Relaxed structures: Ag2HfTeO6

In Ag2HfTeO6, every Te atom was replaced by S, Se or W. Each began in the structure of Ag2HfTeO6, and the atoms and the lattice relaxed within its symmetry.

Ag2HfTeO6 (R3), unstable to distortion according to a learned potential, relaxed in PBEsol (VASP):
{"group": "R3", "cell": {"a": 5.444, "c": 15.9}, "sites": [["Ag", "3a", 0, 0, 0.7293], ["Ag", "3a", 0, 0, 0.9981], ["Hf", "3a", 0, 0, 0.5258], ["O", "9b", 0.0068, 0.3961, 0.9381], ["O", "9b", 0.0272, 0.6335, 0.7988], ["Te", "3a", 0, 0, 0.2058]]}

Ag2HfTeO6 (R3), unstable to distortion according to a learned potential, relaxed in r2SCAN (VASP):
{"group": "R3", "cell": {"a": 5.429, "c": 16.273}, "sites": [["Ag", "3a", 0, 0, 0.2724], ["Ag", "3a", 0, 0, 0.9989], ["Hf", "3a", 0, 0, 0.4738], ["O", "9b", 0.0624, 0.6999, 0.5326], ["O", "9b", 0.0653, 0.3435, 0.3976], ["Te", "3a", 0, 0, 0.7946]]}

Ag2HfTeO6 (R3), unstable to distortion according to a learned potential, relaxed in TPSS (VASP):
{"group": "R3", "cell": {"a": 5.473, "c": 16.311}, "sites": [["Ag", "3a", 0, 0, 0.0011], ["Ag", "3a", 0, 0, 0.7275], ["Hf", "3a", 0, 0, 0.5264], ["O", "9b", 0.0081, 0.397, 0.9364], ["O", "9b", 0.0278, 0.633, 0.8], ["Te", "3a", 0, 0, 0.2054]]}

Ag2HfSO6 (R3), unstable to distortion according to a learned potential, relaxed in PBEsol (VASP):
{"group": "R3", "cell": {"a": 5.134, "c": 15.888}, "sites": [["Ag", "3a", 0, 0, 0.2747], ["Ag", "3a", 0, 0, 0.9952], ["Hf", "3a", 0, 0, 0.473], ["O", "9b", 0.071, 0.6779, 0.5269], ["O", "9b", 0.0818, 0.3808, 0.4037], ["S", "3a", 0, 0, 0.7955]]}

Ag2HfSO6 (R3), unstable to distortion according to a learned potential, relaxed in r2SCAN (VASP):
{"group": "R3", "cell": {"a": 5.125, "c": 16.18}, "sites": [["Ag", "3a", 0, 0, 0.0064], ["Ag", "3a", 0, 0, 0.7237], ["Hf", "3a", 0, 0, 0.5261], ["O", "9b", 0.0091, 0.7368, 0.1411], ["O", "9b", 0.0358, 0.286, 0.2618], ["S", "3a", 0, 0, 0.2048]]}

Ag2HfSO6 (R3), unstable to distortion according to a learned potential, relaxed in TPSS (VASP):
{"group": "R3", "cell": {"a": 5.169, "c": 16.189}, "sites": [["Ag", "3a", 0, 0, 0.2754], ["Ag", "3a", 0, 0, 0.9935], ["Hf", "3a", 0, 0, 0.4728], ["O", "9b", 0.0713, 0.6787, 0.5265], ["O", "9b", 0.0818, 0.3807, 0.4045], ["S", "3a", 0, 0, 0.7956]]}

Ag2HfSeO6 (R3), unstable to distortion according to a learned potential, relaxed in PBEsol (VASP):
{"group": "R3", "cell": {"a": 5.284, "c": 15.837}, "sites": [["Ag", "3a", 0, 0, 0.2744], ["Ag", "3a", 0, 0, 0.9981], ["Hf", "3a", 0, 0, 0.4749], ["O", "9b", 0.0623, 0.6866, 0.5318], ["O", "9b", 0.0716, 0.3564, 0.3977], ["Se", "3a", 0, 0, 0.7942]]}

Ag2HfSeO6 (R3), unstable to distortion according to a learned potential, relaxed in r2SCAN (VASP):
{"group": "R3", "cell": {"a": 5.27, "c": 16.213}, "sites": [["Ag", "3a", 0, 0, 0.2756], ["Ag", "3a", 0, 0, 0.9956], ["Hf", "3a", 0, 0, 0.4744], ["O", "9b", 0.0637, 0.6862, 0.5299], ["O", "9b", 0.0736, 0.3596, 0.4001], ["Se", "3a", 0, 0, 0.7947]]}

Ag2HfSeO6 (R3), unstable to distortion according to a learned potential, relaxed in TPSS (VASP):
{"group": "R3", "cell": {"a": 5.318, "c": 16.18}, "sites": [["Ag", "3a", 0, 0, 0.2756], ["Ag", "3a", 0, 0, 0.9958], ["Hf", "3a", 0, 0, 0.4745], ["O", "9b", 0.063, 0.6872, 0.531], ["O", "9b", 0.072, 0.3566, 0.3989], ["Se", "3a", 0, 0, 0.7946]]}

Ag2HfWO6 (R3), unstable to distortion according to a learned potential, relaxed in PBEsol (VASP):
{"group": "R3", "cell": {"a": 5.368, "c": 15.997}, "sites": [["Ag", "3a", 0, 0, 0.2713], ["Ag", "3a", 0, 0, 0.9956], ["Hf", "3a", 0, 0, 0.4781], ["O", "9b", 0.0585, 0.3409, 0.397], ["O", "9b", 0.0621, 0.6998, 0.5347], ["W", "3a", 0, 0, 0.7903]]}

Ag2HfWO6 (R3), unstable to distortion according to a learned potential, relaxed in r2SCAN (VASP):
{"group": "R3", "cell": {"a": 5.389, "c": 16.227}, "sites": [["Ag", "3a", 0, 0, 0.0051], ["Ag", "3a", 0, 0, 0.7286], ["Hf", "3a", 0, 0, 0.5216], ["O", "9b", 0.0082, 0.3962, 0.9355], ["O", "9b", 0.0287, 0.6298, 0.7994], ["W", "3a", 0, 0, 0.2099]]}

Ag2HfWO6 (R3), unstable to distortion according to a learned potential, relaxed in TPSS (VASP):
{"group": "R3", "cell": {"a": 5.414, "c": 16.34}, "sites": [["Ag", "3a", 0, 0, 0.272], ["Ag", "3a", 0, 0, 0.994], ["Hf", "3a", 0, 0, 0.4777], ["O", "9b", 0.0607, 0.3414, 0.398], ["O", "9b", 0.0635, 0.7019, 0.534], ["W", "3a", 0, 0, 0.7907]]}

Ag2HfSeO6 (R3), held on the lattice of Ag2HfTeO6, relaxed in HSE06 (VASP):
{"group": "R3", "cell": {"a": 5.425, "c": 16.566}, "sites": [["Ag", "3a", 0, 0, 0.0001], ["Ag", "3a", 0, 0, 0.7474], ["Hf", "3a", 0, 0, 0.5301], ["O", "9b", 0.0356, 0.4088, 0.9273], ["O", "9b", 0.0385, 0.7467, 0.1363], ["Se", "3a", 0, 0, 0.2014]]}

Ag2HfSeO6 (R3), held on the lattice of Ag2HfTeO6, relaxed in PBEsol (VASP):
{"group": "R3", "cell": {"a": 5.444, "c": 15.9}, "sites": [["Ag", "3a", 0, 0, 0.002], ["Ag", "3a", 0, 0, 0.2598], ["Hf", "3a", 0, 0, 0.4709], ["O", "9b", 0.0714, 0.3615, 0.4006], ["O", "9b", 0.0722, 0.7005, 0.5329], ["Se", "3a", 0, 0, 0.7968]]}

Ag2HfSeO6 (R3), held on the lattice of Ag2HfTeO6, relaxed in r2SCAN (VASP):
{"group": "R3", "cell": {"a": 5.429, "c": 16.273}, "sites": [["Ag", "3a", 0, 0, 0.001], ["Ag", "3a", 0, 0, 0.736], ["Hf", "3a", 0, 0, 0.5287], ["O", "9b", 0.0305, 0.4081, 0.931], ["O", "9b", 0.0329, 0.7404, 0.1359], ["Se", "3a", 0, 0, 0.2033]]}

Ag2HfSeO6 (R3), held on the lattice of Ag2HfTeO6, relaxed in TPSS (VASP):
{"group": "R3", "cell": {"a": 5.473, "c": 16.314}, "sites": [["Ag", "3a", 0, 0, 0.0009], ["Ag", "3a", 0, 0, 0.7387], ["Hf", "3a", 0, 0, 0.5293], ["O", "9b", 0.0282, 0.4051, 0.9313], ["O", "9b", 0.0352, 0.7401, 0.1346], ["Se", "3a", 0, 0, 0.203]]}
